Fr3K2AgSb2 (R-3m)

The starting structure is a guess, made by putting other elements into another crystal's structure, with its cell estimated from like compounds, by learned potentials and a fit to DFT's volumes.

r2SCAN: meta-GGA DFT (VASP), gave the structure
PBEsol: plane-wave DFT (VASP), relaxed for itself
PET-MAD-S 1.6: machine-learned potential, relaxed for itself
TASK: meta-GGA DFT (VASP), at the r2SCAN geometry

Computing times, on virtual CPUs of a shared AMD EPYC server
Method | k-points | One run
r2SCAN (VASP) | 5×5×5 | 6.3 min on 2 CPUs
PBEsol (VASP) | 5×5×5 | 4.3 min on 1 CPU
TASK (VASP) | 5×5×5 | 21 min on 2 CPUs
CAM-B3LYP (VASP) | 3×3×3 | 4.5 min on 16 CPUs
HSE06 (VASP) | 3×3×3 | 3.4 min on 16 CPUs
PET-MAD-S 1.6 | n/a | under 1 s on 1 CPU
One run is the wall time to compute the 8-atom cell from scratch, at fixed geometry with those k-points, plus any analysis of its bands, orbitals and charges, which differs between methods.

Spin-orbit coupling is left out of the properties listed below, though the crystal holds Sb. TASK is a meta-GGA for band gaps, whose exchange depends strongly on the kinetic energy density, with LDA correlation.

Property | r2SCAN | PBEsol | PET-MAD-S 1.6 | TASK
Band gap (eV) | 1.15 | 0.73 | n/a | 2.54
Formation energy (eV/atom) | −0.508 | −0.365 | −0.489 | n/a
Volume per atom (Å³) | 43.33 | 41.29 | 42.33 | n/a
Bulk modulus (GPa) | 15 | 16 | n/a | n/a
Harmonic-mean electron mass (m_e) | 0.164 | 0.133 | n/a | 0.247
Harmonic-mean hole mass (m_e) | 1.31 | 1.07 | n/a | n/a
Shear modulus (GPa) | 8 | 8 | n/a | n/a
Debye temperature from elasticity (K) | 119 | 118 | n/a | n/a

In r2SCAN the gap is indirect; the valence edge is mainly Sb p; the conduction edge is mainly Sb s and Fr s. CAM-B3LYP typically makes a semiconductor's gap 2.5 eV too wide. The hybrid CAM-B3LYP in the program VASP disagrees on the band gap, giving 3.53 eV.

At 0 K, PBEsol finds no imaginary vibration at the zone centre, though PET-MAD-S 1.6 finds almost no stiffness against one strain.

Trigonal, R-3m (No. 166, hexagonal axes), with a = 6.350 Å, c = 29.783 Å
K 6c (0, 0, 0.2851)
Ag 3b (0, 0, 1/2)
Sb 6c (0, 0, 0.4091)
Fr 3a (0, 0, 0), 6c (0, 0, 0.1368)